Relaxed structures from a DFT study of I on Ta's site in Ta (Im-3m)

They can include metastable forms and reference structures, such as a clean host or a free molecule. Learned potentials proposed many of the starting structures, and made any amorphous part.

A periodic cell (ITa215), relaxed in r2SCAN:
216
Lattice="-9.9163 9.9163 9.9163 9.9163 -9.9163 9.9163 9.9163 9.9163 -9.9163" pbc="T T T"
Ta 8.22 8.22 -8.22
Ta 6.595 6.595 -6.595
Ta 9.916 6.609 -6.609
Ta 6.609 9.916 -6.609
Ta 4.958 4.958 -4.958
Ta 8.268 4.957 -4.957
Ta 11.565 4.957 -4.957
Ta 4.957 8.268 -4.957
Ta 8.264 8.264 -4.956
Ta 4.957 11.565 -4.957
Ta 3.321 3.321 -3.321
Ta 6.611 3.301 -3.301
Ta 9.916 3.304 -3.304
Ta 13.222 3.301 -3.301
Ta 3.301 6.611 -3.301
Ta 6.615 6.615 -3.306
Ta 9.916 6.611 -3.304
Ta 3.304 9.916 -3.304
Ta 6.611 9.916 -3.304
Ta 3.301 13.222 -3.301
Ta 1.696 1.696 -1.696
Ta 4.96 1.653 -1.653
Ta 8.263 1.652 -1.652
Ta 11.569 1.652 -1.652
Ta 14.873 1.653 -1.653
Ta 1.653 4.96 -1.653
Ta 8.265 4.958 -1.652
Ta 11.568 4.958 -1.652
Ta 1.652 8.263 -1.652
Ta 4.958 8.265 -1.652
Ta 8.264 8.264 -1.653
Ta 1.652 11.569 -1.652
Ta 4.958 11.568 -1.652
Ta 1.653 14.873 -1.653
Ta 4.959 4.959 -1.649
I 0 0 0
Ta 3.336 0 0
Ta 6.622 0 0
Ta 9.916 0 0
Ta 13.21 0 0
Ta 16.497 0 0
Ta 0 3.336 0
Ta 3.307 3.307 0
Ta 6.613 3.305 0
Ta 9.916 3.306 0
Ta 13.22 3.305 0
Ta 0 6.622 0
Ta 3.305 6.613 0
Ta 6.613 6.613 0
Ta 9.916 6.61 0
Ta 0 9.916 0
Ta 3.306 9.916 0
Ta 6.61 9.916 0
Ta 0 13.21 0
Ta 3.305 13.22 0
Ta 0 16.497 0
Ta 4.959 4.959 1.649
Ta 1.696 -1.696 1.696
Ta 4.96 -1.653 1.653
Ta 8.263 -1.652 1.652
Ta 11.569 -1.652 1.652
Ta 14.873 -1.653 1.653
Ta -1.696 1.696 1.696
Ta 1.696 1.696 1.696
Ta 4.96 1.653 1.653
Ta 8.263 1.652 1.652
Ta 11.569 1.652 1.652
Ta 14.873 1.653 1.653
Ta -1.653 4.96 1.653
Ta 1.653 4.96 1.653
Ta 8.265 4.958 1.652
Ta 11.568 4.958 1.652
Ta -1.652 8.263 1.652
Ta 1.652 8.263 1.652
Ta 4.958 8.265 1.652
Ta 8.264 8.264 1.653
Ta -1.652 11.569 1.652
Ta 1.652 11.569 1.652
Ta 4.958 11.568 1.652
Ta -1.653 14.873 1.653
Ta 1.653 14.873 1.653
Ta 3.321 -3.321 3.321
Ta 6.611 -3.301 3.301
Ta 9.916 -3.304 3.304
Ta 13.222 -3.301 3.301
Ta 0 0 3.336
Ta 3.307 0 3.307
Ta 6.613 0 3.305
Ta 9.916 0 3.306
Ta 13.22 0 3.305
Ta -3.321 3.321 3.321
Ta 0 3.307 3.307
Ta 3.321 3.321 3.321
Ta 6.611 3.301 3.301
Ta 9.916 3.304 3.304
Ta 13.222 3.301 3.301
Ta -3.301 6.611 3.301
Ta 0 6.613 3.305
Ta 3.301 6.611 3.301
Ta 6.615 6.615 3.306
Ta 9.916 6.611 3.304
Ta -3.304 9.916 3.304
Ta 0 9.916 3.306
Ta 3.304 9.916 3.304
Ta 6.611 9.916 3.304
Ta -3.301 13.222 3.301
Ta 0 13.22 3.305
Ta 3.301 13.222 3.301
Ta 4.958 -4.958 4.958
Ta 8.268 -4.957 4.957
Ta 11.565 -4.957 4.957
Ta 1.653 -1.653 4.96
Ta 8.265 -1.652 4.958
Ta 11.568 -1.652 4.958
Ta 4.959 -1.649 4.959
Ta 4.959 1.649 4.959
Ta -1.653 1.653 4.96
Ta 1.653 1.653 4.96
Ta 8.265 1.652 4.958
Ta 11.568 1.652 4.958
Ta -4.958 4.958 4.958
Ta -1.649 4.959 4.959
Ta 1.649 4.959 4.959
Ta 4.958 4.958 4.958
Ta 8.268 4.957 4.957
Ta 11.565 4.957 4.957
Ta -4.957 8.268 4.957
Ta -1.652 8.265 4.958
Ta 1.652 8.265 4.958
Ta 4.957 8.268 4.957
Ta 8.264 8.264 4.956
Ta -4.957 11.565 4.957
Ta -1.652 11.568 4.958
Ta 1.652 11.568 4.958
Ta 4.957 11.565 4.957
Ta 6.595 -6.595 6.595
Ta 9.916 -6.609 6.609
Ta 3.301 -3.301 6.611
Ta 6.615 -3.306 6.615
Ta 9.916 -3.304 6.611
Ta 0 0 6.622
Ta 3.305 0 6.613
Ta 6.613 0 6.613
Ta 9.916 0 6.61
Ta -3.301 3.301 6.611
Ta 0 3.305 6.613
Ta 3.301 3.301 6.611
Ta 6.615 3.306 6.615
Ta 9.916 3.304 6.611
Ta -6.595 6.595 6.595
Ta -3.306 6.615 6.615
Ta 0 6.613 6.613
Ta 3.306 6.615 6.615
Ta 6.595 6.595 6.595
Ta 9.916 6.609 6.609
Ta -6.609 9.916 6.609
Ta -3.304 9.916 6.611
Ta 0 9.916 6.61
Ta 3.304 9.916 6.611
Ta 6.609 9.916 6.609
Ta 8.22 -8.22 8.22
Ta -8.22 8.22 8.22
Ta 8.22 8.22 8.22
Ta 4.957 -4.957 8.268
Ta 8.264 -4.956 8.264
Ta 1.652 -1.652 8.263
Ta 4.958 -1.652 8.265
Ta 8.264 -1.653 8.264
Ta -1.652 1.652 8.263
Ta 1.652 1.652 8.263
Ta 4.958 1.652 8.265
Ta 8.264 1.653 8.264
Ta -4.957 4.957 8.268
Ta -1.652 4.958 8.265
Ta 1.652 4.958 8.265
Ta 4.957 4.957 8.268
Ta 8.264 4.956 8.264
Ta -4.956 8.264 8.264
Ta -1.653 8.264 8.264
Ta 1.653 8.264 8.264
Ta 4.956 8.264 8.264
Ta 6.609 -6.609 9.916
Ta 3.304 -3.304 9.916
Ta 6.611 -3.304 9.916
Ta 0 0 9.916
Ta 3.306 0 9.916
Ta 6.61 0 9.916
Ta -3.304 3.304 9.916
Ta 0 3.306 9.916
Ta 3.304 3.304 9.916
Ta 6.611 3.304 9.916
Ta -6.609 6.609 9.916
Ta -3.304 6.611 9.916
Ta 0 6.61 9.916
Ta 3.304 6.611 9.916
Ta 6.609 6.609 9.916
Ta 4.957 -4.957 11.565
Ta 1.652 -1.652 11.569
Ta 4.958 -1.652 11.568
Ta -1.652 1.652 11.569
Ta 1.652 1.652 11.569
Ta 4.958 1.652 11.568
Ta -4.957 4.957 11.565
Ta -1.652 4.958 11.568
Ta 1.652 4.958 11.568
Ta 4.957 4.957 11.565
Ta 3.301 -3.301 13.222
Ta 0 0 13.21
Ta 3.305 0 13.22
Ta -3.301 3.301 13.222
Ta 0 3.305 13.22
Ta 3.301 3.301 13.222
Ta 1.653 -1.653 14.873
Ta -1.653 1.653 14.873
Ta 1.653 1.653 14.873
Ta 0 0 16.497
